Relaxed surfaces of ThW6Br8Cl6S20N2H8 (P-1)

Miller indices refer to the conventional cell with roughly a = 9.3 Å, b = 9.6 Å, c = 14.8 Å, alpha = 100.4°, beta = 98.9°, gamma = 119.2°. A slab's termination, or an adsorbate's site, needn't be the most stable one. Unless it was free, the lattice is the bulk crystal's, which may come from another functional.

A (-111) slab (16 Br, 12 Cl, 16 H, 4 N, 40 S, 2 Th and 12 W atoms), relaxed in r2SCAN+rVV10 with the first 54 atoms held:
102
Lattice="9.6814 0 0 -0.0599 16.1535 0 0 0 31.0951" pbc="T T F"
S 0.42 2.776 12.012
Th 4.71 4.485 12.045
S 9 6.193 12.078
S 9.393 15.068 12.218
W 8.459 1.049 12.284
W 8.071 8.378 12.36
S 2.922 11.977 12.395
Br 5.673 7.079 12.666
Br 6.964 3.195 13.132
Cl 2.679 15.412 13.205
S 2.625 8.901 13.32
S 4.513 11.347 13.533
S 5.699 13.023 13.595
S 0.614 1.755 13.79
S 1.592 7.251 14.008
W 0.297 9.263 14.041
Cl 7.251 0.119 14.189
S 7.573 9.789 14.326
Br 3.321 4.339 14.457
Cl 0.791 11.558 14.617
S 8.176 7.849 14.702
Br 9.402 5.267 14.794
H 0.761 14.8 14.78
H 4.309 15.114 14.815
H 9.516 13.448 15.01
H 8.783 14.978 14.989
N 9.617 14.439 15.269
N 4.453 15.169 15.826
H 4.614 0.006 16.086
H 5.288 14.63 16.106
Br 4.728 8.187 16.301
H 0.081 14.493 16.28
H 3.628 14.807 16.315
S 5.955 5.605 16.393
Cl 3.657 1.897 16.478
Br 1.128 9.115 16.639
S 6.557 3.665 16.769
Cl 6.88 13.335 16.906
W 4.152 4.191 17.055
S 2.857 6.203 17.087
S 3.835 11.699 17.305
S 8.431 0.432 17.5
S 9.617 2.107 17.562
S 1.824 4.553 17.775
Cl 1.71 14.195 17.89
Br 7.166 10.259 17.963
Br 8.457 6.375 18.429
S 1.527 1.477 18.7
W 6.059 5.076 18.735
W 5.672 12.405 18.811
S 4.678 14.539 18.877
S 5.13 7.261 19.017
Th 9.42 8.969 19.05
S 4.029 10.678 19.083
H 8.744 10.34 7.944
Cl 8.468 13.923 8.835
N 8.976 10.552 8.911
H 9.084 11.567 9.017
Br 0.04 3.631 9.249
H 0.178 10.068 9.177
S 1.234 1.107 9.341
H 8.193 10.24 9.537
Br 5.889 4.607 9.58
Cl 2.014 8.93 9.805
S 1.805 15.283 9.787
S 7.831 1.7 10.019
W 9.079 15.854 10.069
S 8.788 7.204 10.283
S 3.696 11.971 10.478
S 4.871 13.672 10.496
S 6.796 0.028 10.772
Br 2.459 5.83 10.909
Cl 6.63 9.667 10.87
Br 3.755 1.835 11.408
W 1.366 0.592 11.723
S 6.472 13.123 11.681
W 0.955 7.939 11.782
S 9.635 10.085 11.879
S 4.495 3.369 19.216
W 3.494 5.515 19.313
S 7.659 0.331 19.414
W 3.083 12.862 19.372
Br 0.694 11.619 19.687
Cl 7.5 3.787 20.225
Br 1.99 7.625 20.186
S 7.334 13.426 20.324
S 0.752 1.483 20.617
S 9.2 15.936 20.599
S 5.342 6.25 20.812
W 4.992 13.754 21.026
S 6.3 11.754 21.076
Cl 2.435 4.524 21.29
S 2.584 14.325 21.308
Br 8.241 8.847 21.515
H 5.937 3.215 21.558
Br 4.409 9.823 21.846
S 3.215 12.347 21.754
H 4.271 3.387 21.918
H 5.047 1.887 22.079
N 5.154 2.902 22.184
Cl 5.602 15.685 22.26
H 5.386 3.114 23.151

A (001) slab (8 Br, 6 Cl, 8 H, 2 N, 20 S, 1 Th and 6 W atoms), relaxed in r2SCAN+rVV10 with the first 24 atoms held:
51
Lattice="9.5584 0 0 4.7707 8.4243 0 0 0 31.4968" pbc="T T F"
S 10.342 7.597 12.027
W 12.73 8.156 12.037
W 6.02 1.594 12.111
Br 10.174 4.189 13.21
Br 4.064 5.933 13.388
S 9.381 0.815 13.638
Br 3.776 1.909 13.637
S 7.087 3.061 13.659
S 11.12 8.343 13.788
Br 7.455 6.814 14.236
Th 2.762 4.08 15.06
Br 7.627 1.346 15.883
S 8.733 8.242 16.331
S 7.995 5.099 16.46
Br 11.306 6.251 16.482
S 5.701 7.345 16.481
Br 1.46 2.227 16.732
Br 4.908 3.972 16.909
W 9.062 6.566 18.008
W 2.352 0.005 18.082
S 4.74 0.563 18.092
W 6.476 5.84 18.169
S 8.333 4.216 18.297
S 4.782 7.643 18.299
H 2.818 4.015 8.005
N 2.77 4.005 9.018
H 11.38 3.723 9.339
H 3.457 3.335 9.416
H 2.972 4.949 9.403
Cl 9.483 3.567 10.021
Cl 13.279 6.643 10.196
S 7.419 1.181 10.259
Cl 4.283 1.765 10.395
S 0.744 0.57 11.788
S 6.691 3.964 11.825
W 8.581 2.349 11.94
Cl 10.819 6.286 19.684
Cl 1.858 1.538 19.92
S 7.663 6.977 19.862
Cl 5.435 4.732 20.064
S 7.169 1.573 20.388
H 2.524 3.207 20.91
H 3.588 4.494 20.948
H 11.499 4.781 20.955
N 2.678 4.151 21.312
S 5.873 0.493 21.587
S 8.594 2.245 21.729
H 2.691 4.11 22.325
S 4.908 1.935 22.709
S 7.609 3.691 22.822
S 6.355 2.586 24.032

A (01-2) slab (16 Br, 12 Cl, 16 H, 4 N, 40 S, 2 Th and 12 W atoms), relaxed in r2SCAN+rVV10 with the first 38 atoms held:
102
Lattice="9.5584 0 0 2.0259 18.4779 0 0 0 27.4356" pbc="T T F"
W 3.083 16.257 11.425
S 6.222 5.179 11.528
H 1.538 2.054 11.57
Cl 1.234 5.197 11.722
S 11.435 18.254 11.727
W 1.599 7.609 11.773
Br 4.65 14.065 11.948
S 9.736 9.521 12.059
S 3.988 7.224 12.178
Cl 8.312 17.541 12.187
N 1.901 1.989 12.534
H 2.74 2.566 12.645
S 10.784 15.252 12.708
H 2.119 1.013 12.756
S 3.209 9.025 12.82
Br 8.099 12.754 13.112
H 1.197 2.309 13.212
Br 1.932 11.533 13.187
Cl 4.223 17.024 13.423
Cl 4.582 2.829 14.012
Br 6.874 8.32 14.249
H 7.609 17.544 14.223
Br 10.265 7.099 14.323
S 5.596 10.828 14.615
H 4.66 0.362 14.679
S 7.58 4.601 14.728
H 6.066 17.287 14.791
N 6.904 17.864 14.902
Cl 0.494 2.312 15.249
S 4.818 12.629 15.258
S 8.628 10.332 15.377
Br 4.156 5.788 15.487
S 6.929 1.599 15.709
W 7.207 12.244 15.662
Cl 7.571 14.656 15.713
S 2.584 14.674 15.908
H 7.267 17.799 15.866
W 5.723 3.596 16.01
H 7.562 5.757 7.594
Cl 9.466 8.763 7.671
Br 2.19 14.118 8.003
Br 5.537 12.751 8.127
H 8.502 7.052 8.164
S 10.442 16.533 8.339
N 7.834 6.278 8.423
S 2.852 10.316 8.508
H 6.988 6.722 8.828
Cl 5.242 7.983 8.9
Cl 0.883 1.727 9.03
S 9.605 18.346 9.034
H 8.246 5.634 9.102
S 3.881 16.055 9.136
Br 9.062 11.609 9.288
S 2.113 7.282 9.49
W 2.437 17.939 9.481
S 5.364 1.903 9.671
W 10.541 9.335 9.793
Br 7.814 15.333 9.824
S 4.867 5.059 9.969
S 3.913 3.255 10.23
S 4.785 17.619 10.228
W 3.554 8.898 10.429
S 2.545 11.068 10.417
Th 6.784 12.756 10.533
W 10.043 16.619 10.748
S 11.122 14.484 10.803
S 7.69 3.823 10.96
S 8.814 7.985 11.012
S 6.735 2.017 11.216
Br 5.855 10.186 11.215
Br 2.951 9.667 16.221
S 2.07 17.836 16.22
S 9.55 11.868 16.424
S 10.674 16.03 16.476
S 7.242 5.369 16.632
W 8.321 3.234 16.688
Th 2.022 7.097 16.903
S 6.26 8.785 17.019
W 5.251 10.955 17.006
S 4.021 2.234 17.208
S 4.892 16.597 17.205
S 3.939 14.794 17.466
Br 0.991 4.52 17.612
W 7.823 10.518 17.643
S 3.442 17.95 17.764
S 6.692 12.571 17.945
W 6.369 1.913 17.954
Br 9.302 8.244 18.148
S 4.924 3.798 18.3
H 10.118 14.219 18.334
S 8.759 1.507 18.402
Cl 7.923 18.126 18.406
Cl 3.564 11.869 18.536
H 1.817 13.131 18.607
S 5.954 9.537 18.928
N 10.53 13.575 19.012
S 7.922 3.32 19.097
Br 3.269 7.102 19.308
H 9.862 12.801 19.271
Br 6.616 5.735 19.433
Cl 8.898 11.09 19.765
H 10.802 14.096 19.841

A (001) slab (16 Br, 12 Cl, 16 H, 4 N, 40 S, 2 Th and 12 W atoms), relaxed in r2SCAN+rVV10 with the first 58 atoms held:
102
Lattice="9.5584 0 0 4.7707 8.4243 0 0 0 45.1009" pbc="T T F"
Th 2.762 4.08 15.06
Br 7.627 1.346 15.883
S 8.733 8.242 16.331
S 7.995 5.099 16.46
Br 11.306 6.251 16.482
S 5.701 7.345 16.481
Br 1.46 2.227 16.732
Br 4.908 3.972 16.909
W 9.062 6.566 18.008
W 2.352 0.005 18.082
S 4.74 0.563 18.092
W 6.476 5.84 18.169
S 8.333 4.216 18.297
S 4.782 7.643 18.299
Cl 10.805 6.148 19.629
S 7.682 6.969 19.844
Cl 1.987 1.599 19.892
S 6.975 1.468 20.036
Cl 5.335 4.888 20.086
H 11.508 4.651 21.01
S 5.652 0.388 21.181
H 3.492 4.059 21.205
H 1.224 0.202 21.414
S 8.391 2.029 21.414
H 5.413 7.049 21.451
N 2.654 4.368 21.704
N 5.631 7.873 22.019
S 4.682 1.787 22.309
H 2.291 3.614 22.309
H 12.431 5.192 22.272
S 7.421 3.428 22.542
H 4.793 8.181 22.518
H 6.336 7.59 22.713
Cl 12.509 7.352 23.637
S 6.098 2.348 23.687
Cl 1.527 2.217 23.831
S 10.162 5.271 23.88
Cl 7.039 6.093 24.094
S 3.503 4.597 25.424
S 9.511 8.025 25.426
S 8.333 3.253 25.632
W 10.721 3.812 25.641
W 11.368 6.401 25.554
W 8.782 5.674 25.715
Br 12.935 8.269 26.814
Br 2.055 1.589 26.992
S 12.142 4.895 27.242
Br 6.538 5.989 27.241
S 9.848 7.141 27.263
S 9.111 3.999 27.392
Br 5.446 2.47 27.841
Th 5.524 8.16 28.664
Br 10.389 5.426 29.487
S 6.724 3.898 29.935
S 5.986 0.755 30.064
Br 9.297 1.907 30.086
S 3.692 3.001 30.085
Br 4.222 6.307 30.336
H 2.804 4.121 9.181
Cl 9.324 3.902 10.128
Cl 4.101 6.833 10.139
S 7.528 1.278 10.163
Cl 4.356 1.518 10.168
N 2.785 4.109 10.198
H 3.308 3.266 10.498
H 11.347 4.06 10.478
H 3.234 4.985 10.516
S 0.809 0.888 11.744
S 6.462 3.929 11.779
S 10.55 7.449 11.813
W 6.005 1.494 11.947
W 8.491 2.505 11.929
W 12.895 8.27 11.933
Br 3.677 1.942 13.421
Br 10.035 4.322 13.377
Br 4.074 5.956 13.377
S 9.415 1.007 13.589
S 6.858 3.026 13.613
S 11.17 8.255 13.623
Br 7.443 6.844 14.194
Br 7.704 8.011 30.456
W 7.042 2.244 31.646
W 5.083 4.072 31.707
S 7.478 4.681 31.733
W 4.472 1.465 31.78
S 2.744 3.241 31.92
S 11.143 8.289 31.914
Cl 8.802 1.998 33.317
S 5.621 2.62 33.488
Cl 4.545 5.593 33.538
Cl 3.435 0.31 33.641
S 9.995 5.634 34.069
H 1.575 0.113 34.521
H 9.492 0.448 34.49
H 5.244 7.279 34.47
N 5.419 8.222 34.865
S 8.635 4.603 35.237
S 11.379 6.305 35.454
H 5.407 8.191 35.878
S 7.659 6.081 36.301
S 10.384 7.793 36.477
S 9.065 6.735 37.663
